Relaxed surfaces of CsAgUSe3 (Cmcm)

Miller indices refer to the conventional cell with roughly a = 4.3 Å, b = 15.6 Å, c = 10.9 Å. A slab's termination, or an adsorbate's site, needn't be the most stable one. Unless it was free, the lattice is the bulk crystal's, which may come from another functional.

A (130) slab (8 Ag, 8 Cs, 24 Se and 8 U atoms, net moment 16 μB), relaxed in r2SCAN+rVV10:
48
Lattice="10.0717 0 0 0 10.8692 0 0 0 28.7266" pbc="T T F"
Cs 0.227 2.717 8.668
Ag 6.447 2.717 8.694
Se 3.861 2.717 8.785
Se 7.292 0.389 9.074
Se 7.292 5.046 9.074
U 4.649 0.044 9.629
U 4.649 5.391 9.629
Se 5.229 8.152 9.658
Se 1.835 5.825 9.904
Cs 8.936 8.152 9.924
Se 1.835 10.479 9.904
Ag 2.76 8.152 10.593
Ag 3.74 2.717 11.486
Cs 7.683 2.717 12.062
Se 1.186 2.717 12.16
Se 4.72 0.472 12.392
Se 4.72 4.963 12.392
U 1.888 5.436 12.743
U 1.888 10.868 12.743
Se 9.153 5.885 13.143
Se 9.153 10.419 13.143
Se 2.614 8.152 13.26
Cs 6.23 8.152 13.309
Ag 0.047 8.152 13.914
Ag 1.077 2.717 14.812
Cs 4.966 2.717 15.417
Se 8.581 2.717 15.466
Se 2.043 0.45 15.584
Se 2.043 4.984 15.584
U 9.308 0.001 15.984
U 9.308 5.433 15.984
Se 6.476 5.906 16.335
Se 6.476 10.397 16.335
Se 10.01 8.152 16.567
Cs 3.512 8.152 16.665
Ag 7.455 8.152 17.24
Ag 8.436 2.717 18.134
Se 9.361 0.39 18.823
Cs 2.26 2.717 18.803
Se 9.361 5.045 18.823
Se 5.967 2.717 19.068
U 6.547 5.478 19.097
U 6.547 10.826 19.097
Se 3.903 5.823 19.652
Se 3.903 10.481 19.652
Se 7.335 8.152 19.941
Ag 4.749 8.152 20.033
Cs 0.898 8.152 20.058

A (011) slab (6 Ag, 6 Cs, 18 Se and 6 U atoms, net moment 12 μB), relaxed in r2SCAN+rVV10:
36
Lattice="4.2712 0 0 0 18.9659 0 0 0 30.4939" pbc="T T F"
Ag 0 1.221 8.468
Se 2.136 2.422 9.097
Se 0 17.798 9.447
Se 2.136 7.903 10.036
Cs 0 4.783 10.708
U 2.136 0.165 10.759
U 0 9.618 10.9
Cs 0 14.444 10.895
Se 2.136 11.479 11.07
Se 0 1.427 12.218
Se 2.136 16.816 12.496
Ag 2.136 7.554 12.64
Ag 0 18.092 13.401
Se 0 8.883 13.575
Se 2.136 5.225 13.793
Se 0 14.191 14.514
U 0 6.508 15.247
Cs 2.136 11.222 15.187
U 2.136 15.991 15.247
Cs 2.136 1.794 15.307
Se 0 17.791 15.98
Se 2.136 7.79 16.7
Se 0 4.133 16.919
Ag 0 13.89 17.093
Ag 2.136 5.461 17.854
Se 2.136 15.166 17.998
Se 0 11.589 18.276
Se 2.136 1.537 19.424
U 0 3.397 19.594
Cs 0 17.537 19.599
U 2.136 12.851 19.735
Cs 0 8.233 19.786
Se 2.136 5.112 20.458
Se 0 14.184 21.047
Se 2.136 10.594 21.397
Ag 0 11.795 22.026

A (010) slab (4 Ag, 4 Cs, 12 Se and 4 U atoms, net moment 8 μB), relaxed in r2SCAN+rVV10:
24
Lattice="4.2712 0 0 0 10.8692 0 0 0 32.0644" pbc="T T F"
Cs 0 2.717 8.505
Se 2.136 0.46 10.231
Se 2.136 4.974 10.231
Se 0 8.152 11.202
Ag 2.136 2.717 11.532
U 0 5.467 12.145
U 0 10.837 12.145
Ag 2.136 8.152 12.76
Se 0 2.717 13.067
Se 2.136 5.881 14.027
Se 2.136 10.422 14.027
Cs 2.136 2.717 15.965
Cs 0 8.152 16.1
Se 0 0.447 18.037
Se 0 4.988 18.037
Se 2.136 8.152 18.997
Ag 0 2.717 19.304
U 2.136 0.033 19.92
U 2.136 5.402 19.92
Ag 0 8.152 20.532
Se 2.136 2.717 20.862
Se 0 5.895 21.833
Se 0 10.409 21.833
Cs 2.136 8.152 23.559

A (133) slab (10 Ag, 10 Cs, 30 Se and 10 U atoms, net moment 20 μB), relaxed in r2SCAN+rVV10 with the first 27 atoms held:
60
Lattice="10.0717 0 0 -1.9206 14.6932 0 0 0 30.5594" pbc="T T F"
Se 6.644 8.227 12.618
Ag 2.772 0.768 12.742
Se 7.268 12.069 13.066
Se 7.442 4.227 13.61
Se 1.834 2.983 13.712
U 4.638 3.605 13.661
Se 0.087 9.835 14.256
Ag 6.503 6.443 14.579
Se 0.711 13.676 14.704
Cs 4.302 13.547 14.846
Cs 0.336 6.139 14.913
U 7.355 9.843 14.88
Se 3.927 6.01 15.056
Ag 8.206 13.243 15.18
Se 4.551 9.851 15.504
Se 4.725 2.01 16.048
Se 9.188 0.766 16.15
U 1.921 1.388 16.099
Se 7.442 7.617 16.694
Ag 3.786 4.225 17.017
Se 8.066 11.459 17.142
U 4.638 7.625 17.318
Cs 1.585 11.329 17.284
Cs 7.69 3.922 17.351
Se 1.21 3.792 17.494
Ag 5.489 11.026 17.618
Se 1.834 7.634 17.942
Se 4.363 1.477 8.343
Cs 1.631 3.555 9.723
Se 8.105 3.609 9.708
Ag 5.649 2.87 10.15
U 2.458 14.314 10.176
Se -0.267 14.247 10.676
Se 0.028 6.433 11.145
U 7.44 5.685 11.248
Se 4.611 5.083 11.271
Se 2.528 11.854 11.453
Se 5.365 1.139 12.268
Cs 8.944 1.244 12.337
Cs 3.086 8.312 12.277
Ag -0.869 8.397 12.396
U -0.032 12.119 12.577
Se 4.5 13.28 18.477
Se 0.097 14.534 18.485
U 7.337 13.939 18.58
Se 4.825 5.378 19.121
Ag 1.091 2.051 19.565
U 2.128 5.308 19.583
Se 5.311 9.211 19.606
Ag 2.753 9.054 19.818
Cs 8.839 9.276 19.846
Cs 4.987 1.614 19.906
Se 8.598 1.61 19.875
U 4.46 11.782 20.856
Se 7.286 12.337 20.937
Se 1.799 11.021 21.017
Se 2.192 3.452 21.465
Ag 5.941 14.59 21.573
Cs 0.217 14.044 22.225
Se 3.781 13.757 22.577

A (133) slab (16 Ag, 16 Cs, 48 Se and 16 U atoms, net moment 32 μB), relaxed in r2SCAN+rVV10 with the first 25 atoms held:
96
Lattice="10.0717 0 0 -1.9206 14.6932 0 0 0 37.8732" pbc="T T F"
Se 7.442 7.617 16.694
Ag 3.786 4.225 17.017
Se 8.066 11.459 17.142
U 4.638 7.625 17.318
Cs 1.585 11.329 17.284
Cs 7.69 3.922 17.351
Se 1.21 3.792 17.494
Ag 5.489 11.026 17.618
Se 1.834 7.634 17.942
U 7.355 13.863 18.537
Se 0.087 14.485 18.486
Se 4.551 13.241 18.587
Se 4.725 5.4 19.132
Ag 1.069 2.008 19.455
Se 5.348 9.241 19.58
Cs -1.132 9.112 19.722
Cs 4.973 1.704 19.789
U 1.921 5.408 19.756
Se 8.564 1.574 19.932
Ag 2.772 8.808 20.056
Se 9.188 5.416 20.38
Se 7.442 12.268 20.924
Se 1.834 11.024 21.025
U 4.638 11.646 20.975
Se 2.007 3.182 21.569
Se 4.399 1.463 8.362
Cs 1.668 3.524 9.741
Se 8.149 3.548 9.785
Ag 5.681 2.834 10.192
U 2.475 14.295 10.193
Se -0.255 14.237 10.698
Se 0.068 6.356 11.24
Se 4.653 5.064 11.275
U 7.49 5.597 11.36
Se 2.54 11.838 11.49
Se 5.368 1.085 12.287
Cs 3.095 8.283 12.292
Cs 8.94 1.197 12.364
Ag -0.854 8.36 12.412
Se 6.653 8.221 12.582
U -0.011 12.132 12.608
Ag 2.75 0.749 12.782
Se 7.287 12.053 13.041
Se 1.84 2.979 13.694
U 4.646 3.592 13.659
Se 7.458 4.138 13.777
Se 0.099 9.846 14.234
Ag 6.507 6.453 14.558
Cs 4.306 13.486 14.823
Se 0.724 13.676 14.777
Cs 0.382 6.095 14.949
U 7.325 9.815 14.854
Se 3.936 6.014 15.053
Ag 8.165 13.24 15.188
Se 4.53 9.853 15.501
U 1.915 1.415 16.112
Se 4.724 1.998 16.058
Se 9.187 0.769 16.155
Ag 6.541 14.495 21.908
Se 2.646 6.994 21.989
Cs 6.234 6.891 22.13
U 9.278 3.212 22.206
Cs 0.356 14.186 22.214
Se 3.957 14.082 22.384
Ag 0.064 6.595 22.495
Se 6.461 3.191 22.842
Se -0.854 8.843 23.411
U 1.938 9.406 23.42
Se 4.745 10.033 23.363
Se 9.401 0.984 24.028
Ag 3.849 12.271 24.288
Se -0.117 4.846 24.472
Cs 3.451 4.734 24.557
Cs 7.712 11.882 24.583
U 6.608 1.005 24.654
Se 1.226 11.885 24.837
Ag 7.396 4.362 24.976
Se 3.72 0.874 25.368
Se 6.41 6.644 25.769
Se 1.996 7.877 25.806
U -0.834 7.312 25.872
Se 4.903 13.406 26.41
Ag 1.073 10.102 26.854
Se 7.23 2.572 26.961
U 2.219 13.293 26.958
Ag 4.661 2.421 27.124
Cs 0.696 2.635 27.166
Cs 4.989 9.647 27.201
Se 8.582 9.671 27.173
U 6.37 5.16 28.162
Se 9.198 5.712 28.231
Se 3.709 4.416 28.285
Se 2.205 11.404 28.808
Ag 7.861 7.959 28.88
Cs 2.127 7.418 29.543
Se 5.7 7.132 29.89

A (010) slab (4 Ag, 4 Cs, 12 Se and 4 U atoms, net moment 8 μB), relaxed in r2SCAN+rVV10:
24
Lattice="4.2712 0 0 0 10.8692 0 0 0 31.7803" pbc="T T F"
Cs 0 8.152 8.504
Se 0 0.394 10.103
Se 0 5.04 10.103
Se 2.136 8.152 11.091
Ag 0 2.717 11.274
U 2.136 0.027 11.981
U 2.136 5.407 11.981
Ag 0 8.152 12.688
Se 2.136 2.717 12.91
Se 0 5.85 13.876
Se 0 10.454 13.876
Cs 0 2.717 15.806
Cs 2.136 8.152 15.974
Se 2.136 0.415 17.904
Se 2.136 5.019 17.904
Se 0 8.152 18.87
Ag 2.136 2.717 19.092
U 0 5.462 19.799
U 0 10.842 19.799
Ag 2.136 8.152 20.506
Se 0 2.717 20.689
Se 2.136 5.829 21.677
Se 2.136 10.475 21.677
Cs 2.136 2.717 23.277

A (132) slab (8 Ag, 8 Cs, 24 Se and 8 U atoms, net moment 16 μB), relaxed in r2SCAN+rVV10:
48
Lattice="10.0717 0 0 -4.6376 12.7116 0 0 0 29.2481" pbc="T T F"
Se 4.453 2.828 8.315
Cs 1.687 5.069 9.348
Se 8.177 5.115 9.377
Ag 5.705 4.5 9.884
Se 0.102 8.129 10.323
U 4.37 1.395 10.498
Se 4.673 6.879 10.597
U -2.556 7.403 10.578
Se 1.68 1.398 11.022
Cs 3.12 10.134 11.031
Ag -0.851 10.317 11.051
Se -3.411 10.191 11.259
Se 5.348 3.233 12.283
Cs -1.133 3.275 12.361
Se 0.127 12.158 12.478
Ag 2.723 2.924 12.888
U 4.645 5.885 13.219
Se 7.466 6.44 13.228
U -2.771 12.2 13.195
Se 1.827 5.29 13.396
Ag 6.532 8.851 13.574
Se 4.51 12.345 13.818
Cs 0.372 8.573 14.019
Se 3.95 8.557 14.148
Se 2.608 1.486 15.1
Cs 6.186 1.47 15.229
Se -2.589 10.41 15.43
Ag 0.027 1.193 15.674
Se 4.731 4.753 15.852
Se -0.908 3.604 16.02
U 1.913 4.159 16.029
U 4.691 10.555 16.053
Ag 3.835 7.12 16.361
Se 1.794 10.597 16.77
Cs -2.381 6.768 16.887
Se 1.21 6.81 16.965
Se 5.331 12.564 17.989
Se 4.878 8.645 18.226
Ag 2.771 12.438 18.197
Cs -1.2 12.621 18.217
U -0.957 2.64 18.67
Se 1.885 3.164 18.652
U 2.188 8.648 18.75
Se 6.456 1.915 18.925
Ag 0.853 5.543 19.364
Se -1.619 4.928 19.871
Cs 4.871 4.974 19.9
Se 2.105 7.215 20.933

A (023) slab (8 Ag, 8 Cs, 24 Se and 8 U atoms, net moment 16 μB), relaxed in r2SCAN+rVV10 with the first 19 atoms held:
48
Lattice="4.2712 0 0 2.1356 25.7228 0 0 0 30.1492" pbc="T T F"
U 2.136 18.834 12.572
Se 2.136 0.467 13.004
Se 2.136 7.976 13.037
Se 4.271 20.711 12.978
Cs 2.136 14.099 13.363
Ag 4.271 1.898 13.671
U 4.271 9.494 14.214
Ag 4.271 17.09 14.757
Cs 2.136 4.888 15.065
Se 2.136 11.012 15.392
Se 2.136 18.52 15.424
Se 2.136 23.999 15.45
U 2.136 0.154 15.856
Se 4.271 2.032 16.262
Se 4.271 7.511 16.288
Se 4.271 15.019 16.32
Cs 4.271 21.143 16.647
Ag 2.136 8.941 16.955
U 2.136 16.537 17.498
Ag 4.273 3.074 8.454
Cs 4.271 16.47 8.718
Se 2.136 9.894 8.838
Se 2.137 4.365 8.857
Se 2.136 13.612 9.181
U 4.271 11.741 9.37
Se 2.136 19.115 9.707
Se 4.27 0.885 9.828
Cs 4.272 6.966 10.057
Ag 4.271 20.215 10.446
U 2.135 2.428 10.888
Ag 2.136 10.046 11.462
Cs 2.135 23.57 11.857
Se 4.271 3.941 12.098
Se 4.271 11.528 12.136
Se 4.271 16.948 12.185
Ag 2.138 24.158 18.053
Cs 4.271 11.993 18.383
Se 4.271 18.058 18.562
Se 4.272 25.639 18.725
U 4.272 7.208 19.046
Se 2.136 5.34 19.201
Se 2.136 14.599 19.527
Se 2.136 9.048 19.589
Se 2.137 22.119 19.698
Ag 4.271 15.886 19.945
Cs 4.272 2.454 19.968
U 4.273 23.731 20.733
Se 2.138 24.896 22.075

A (001) slab (4 Ag, 4 Cs, 12 Se and 4 U atoms, net moment 8 μB), relaxed in r2SCAN+rVV10:
24
Lattice="4.2712 0 0 0 15.5424 0 0 0 27.2492" pbc="T T F"
Se 2.136 8.694 8.187
Ag 0 7.342 8.36
Cs 0 11.483 8.423
Se 2.136 13.858 10.098
Se 0 5.905 10.496
U 2.136 7.724 10.844
U 0 15.493 11.025
Se 2.136 1.847 11.282
Se 0 9.592 11.368
Ag 2.136 0.62 13.593
Cs 0 3.924 13.617
Se 2.136 6.789 13.59
Cs 2.136 11.696 13.632
Ag 0 8.392 13.656
Se 0 14.56 13.659
Se 2.136 1.821 15.881
Se 0 9.618 15.967
U 2.136 7.722 16.224
U 0 15.495 16.405
Se 2.136 13.677 16.753
Se 0 6.086 17.151
Cs 2.136 3.712 18.826
Ag 2.136 15.114 18.889
Se 0 0.923 19.062
